Relaxed surfaces of Bi2FeGaO6 (R3)

Miller indices refer to the conventional cell with roughly a = 5.5 Å, c = 13.8 Å. A slab's termination, or an adsorbate's site, needn't be the most stable one. Unless it was free, the lattice is the bulk crystal's, which may come from another functional.

A (02-21) slab with NH3 added as an adsorbate (16 Bi, 8 Fe, 8 Ga, 3 H, 1 N and 48 O atoms), relaxed in r2SCAN+U with the first 26 atoms held:
84
Lattice="9.7795 0 0 3.1637 10.6652 0 0 0 23.542" pbc="T T F"
Bi 7.969 0.416 5.711
O 8.363 3.807 5.723
Bi 9.549 5.748 5.709
O 9.949 9.139 5.726
O 3.728 3.553 5.904
O 5.308 8.886 5.906
O 10.081 1.282 6.136
O 11.665 6.615 6.139
Ga 2.726 4.949 6.38
Ga 4.307 10.284 6.38
O 5.048 0.939 6.799
Bi 6.472 4.079 6.783
O 10.726 4.271 6.79
O 6.629 6.273 6.799
Bi 8.057 9.41 6.783
O 12.308 9.602 6.79
Fe 9.378 2.885 7.248
Fe 10.966 8.213 7.245
O 7.643 1.659 7.439
O 9.224 6.99 7.438
Bi 3.398 2.108 7.681
Bi 4.979 7.444 7.679
O 3.47 5.234 8.061
O 5.051 10.57 8.06
O 8.089 4.44 8.204
O 9.67 9.775 8.205
Ga 6.126 1.019 8.514
Ga 7.713 6.352 8.5
O 6.794 8.289 8.648
O 5.215 2.955 8.657
O 9.838 2.508 9.141
O 11.4 7.824 9.146
Bi 9.715 0.006 9.319
Bi 11.313 5.341 9.331
O 4.352 0.474 9.361
O 5.943 5.794 9.362
Fe 4.507 4.543 9.639
Fe 6.09 9.886 9.619
O 4.193 8.775 9.847
O 2.641 3.441 9.879
O 6.866 1.248 10.248
O 8.443 6.586 10.234
Bi 8.144 3.382 10.435
Bi 9.72 8.693 10.435
O 1.637 0.661 10.629
O 3.235 6.001 10.634
Ga 1.265 2.552 10.846
Ga 2.847 7.883 10.856
O 10.101 4.4 11.114
O 11.673 9.732 11.1
Bi 5.056 1.463 11.509
O 4.958 4.087 11.544
Bi 6.612 6.719 11.474
O 6.47 9.382 11.504
O 9.292 1.928 11.735
O 10.876 7.262 11.758
Fe 7.911 0.605 12.308
O 7.599 4.937 12.345
Fe 9.495 5.933 12.335
O 9.164 10.262 12.38
O 1.993 2.718 12.687
Bi 3.363 4.928 12.736
O 3.582 8.113 12.682
Bi 4.88 10.286 12.71
O 6.741 2.221 12.762
O 8.307 7.561 12.751
Ga 7.66 9.303 13.061
Ga 6.188 3.968 13.258
O 3.688 0.487 13.493
O 5.241 5.843 13.562
O 11.928 10.519 13.809
O 10.25 5.137 13.863
Bi 10.013 3.046 13.981
Bi 11.575 8.452 14.003
O 4.475 3.411 14.052
O 6.098 8.777 14.062
Fe 4.758 7.519 14.248
Fe 3.175 2.117 14.26
N 6.949 4.212 15.177
H 7.698 4.9 15.207
O 1.741 2.457 15.331
O 3.316 7.839 15.32
H 7.251 3.361 15.638
H 6.152 4.575 15.692

A (02-21) slab with NH3 added as an adsorbate (16 Bi, 8 Fe, 8 Ga, 3 H, 1 N and 48 O atoms), relaxed in r2SCAN+U with the first 26 atoms held:
84
Lattice="9.7795 0 0 3.1637 10.6652 0 0 0 23.542" pbc="T T F"
Bi 7.969 0.416 5.711
O 8.363 3.807 5.723
Bi 9.549 5.748 5.709
O 9.949 9.139 5.726
O 3.728 3.553 5.904
O 5.308 8.886 5.906
O 10.081 1.282 6.136
O 11.665 6.615 6.139
Ga 2.726 4.949 6.38
Ga 4.307 10.284 6.38
O 5.048 0.939 6.799
Bi 6.472 4.079 6.783
O 10.726 4.271 6.79
O 6.629 6.273 6.799
Bi 8.057 9.41 6.783
O 12.308 9.602 6.79
Fe 9.378 2.885 7.248
Fe 10.966 8.213 7.245
O 7.643 1.659 7.439
O 9.224 6.99 7.438
Bi 3.398 2.108 7.681
Bi 4.979 7.444 7.679
O 3.47 5.234 8.061
O 5.051 10.57 8.06
O 8.089 4.44 8.204
O 9.67 9.775 8.205
Ga 6.131 1.021 8.505
Ga 7.705 6.354 8.512
O 5.21 2.947 8.662
O 6.798 8.285 8.651
O 9.83 2.507 9.148
O 11.402 7.819 9.141
Bi 9.714 0.013 9.312
Bi 11.292 5.318 9.329
O 4.357 0.446 9.381
O 5.928 5.801 9.356
Fe 4.499 4.551 9.624
Fe 6.068 9.871 9.632
O 2.622 3.416 9.838
O 4.195 8.763 9.807
O 6.875 1.256 10.234
O 8.433 6.564 10.256
Bi 8.166 3.383 10.437
Bi 9.723 8.699 10.418
O 3.207 5.98 10.64
O 1.621 0.627 10.657
Ga 2.846 7.883 10.824
Ga 1.289 2.526 10.864
O 10.102 4.409 11.116
O 11.661 9.75 11.069
Bi 5.043 1.417 11.469
O 4.912 4.104 11.531
Bi 6.612 6.747 11.511
O 6.461 9.328 11.518
O 10.868 7.272 11.743
O 9.314 1.943 11.757
Fe 7.931 0.608 12.305
Fe 9.506 5.952 12.333
O 9.176 10.257 12.345
O 7.61 4.919 12.421
O 3.605 8.112 12.603
O 6.744 2.218 12.744
O 2.046 2.809 12.666
Bi 3.35 5.029 12.763
O 8.301 7.563 12.78
Bi 4.836 10.158 12.765
Ga 6.105 3.954 13.072
Ga 7.676 9.326 13.064
O 3.72 0.486 13.481
O 5.312 5.847 13.549
O 10.366 5.193 13.828
O 11.974 10.49 13.777
Bi 10.052 3.112 13.984
Bi 11.705 8.401 13.967
O 4.547 3.453 14.082
O 6.138 8.785 14.104
Fe 3.228 2.143 14.196
Fe 5.08 7.364 14.65
O 1.801 2.475 15.291
O 3.452 7.84 15.312
H 7.153 6.607 16.134
N 6.162 6.64 16.347
H 5.857 5.698 16.573
H 6.031 7.218 17.17

A (02-21) slab (16 Bi, 8 Fe, 8 Ga and 48 O atoms), relaxed in r2SCAN+U with the first 26 atoms held:
80
Lattice="9.7795 0 0 3.1637 10.6652 0 0 0 23.542" pbc="T T F"
Bi 7.969 0.416 5.711
O 8.363 3.807 5.723
Bi 9.549 5.748 5.709
O 9.949 9.139 5.726
O 3.728 3.553 5.904
O 5.308 8.886 5.906
O 10.081 1.282 6.136
O 11.665 6.615 6.139
Ga 2.726 4.949 6.38
Ga 4.307 10.284 6.38
O 5.048 0.939 6.799
Bi 6.472 4.079 6.783
O 10.726 4.271 6.79
O 6.629 6.273 6.799
Bi 8.057 9.41 6.783
O 12.308 9.602 6.79
Fe 9.378 2.885 7.248
Fe 10.966 8.213 7.245
O 7.643 1.659 7.439
O 9.224 6.99 7.438
Bi 3.398 2.108 7.681
Bi 4.979 7.444 7.679
O 3.47 5.234 8.061
O 5.051 10.57 8.06
O 8.089 4.44 8.204
O 9.67 9.775 8.205
Ga 6.13 1.019 8.506
Ga 7.712 6.35 8.505
O 5.215 2.954 8.652
O 6.795 8.287 8.653
O 9.826 2.504 9.148
O 11.407 7.834 9.145
Bi 9.719 0.005 9.327
Bi 11.301 5.335 9.329
O 4.355 0.47 9.361
O 5.941 5.799 9.363
Fe 4.506 4.549 9.621
Fe 6.087 9.882 9.622
O 2.621 3.437 9.859
O 4.203 8.77 9.855
O 6.867 1.242 10.24
O 8.45 6.58 10.238
Bi 8.154 3.368 10.44
Bi 9.738 8.704 10.432
O 1.639 0.657 10.641
O 3.223 5.99 10.639
Ga 1.272 2.548 10.864
Ga 2.855 7.881 10.863
O 10.1 4.409 11.111
O 11.684 9.741 11.108
Bi 5.052 1.421 11.489
O 4.914 4.06 11.508
Bi 6.633 6.757 11.484
O 6.493 9.396 11.509
O 10.887 7.272 11.746
O 9.305 1.937 11.75
Fe 7.932 0.613 12.332
Fe 9.514 5.953 12.329
O 7.601 4.939 12.393
O 9.18 10.27 12.398
O 6.751 2.244 12.736
O 2.018 2.756 12.69
Bi 3.311 4.942 12.731
O 8.329 7.577 12.736
O 3.6 8.084 12.689
Bi 4.889 10.275 12.735
Ga 6.098 3.979 13.076
Ga 7.676 9.311 13.078
O 3.684 0.489 13.517
O 5.271 5.819 13.513
O 10.388 5.189 13.809
O 11.964 10.507 13.808
Bi 10.033 3.125 14.024
O 4.53 3.423 14.043
Bi 11.612 8.442 14.024
O 6.109 8.759 14.045
Fe 3.217 2.144 14.267
Fe 4.799 7.473 14.264
O 1.779 2.513 15.323
O 3.361 7.832 15.323
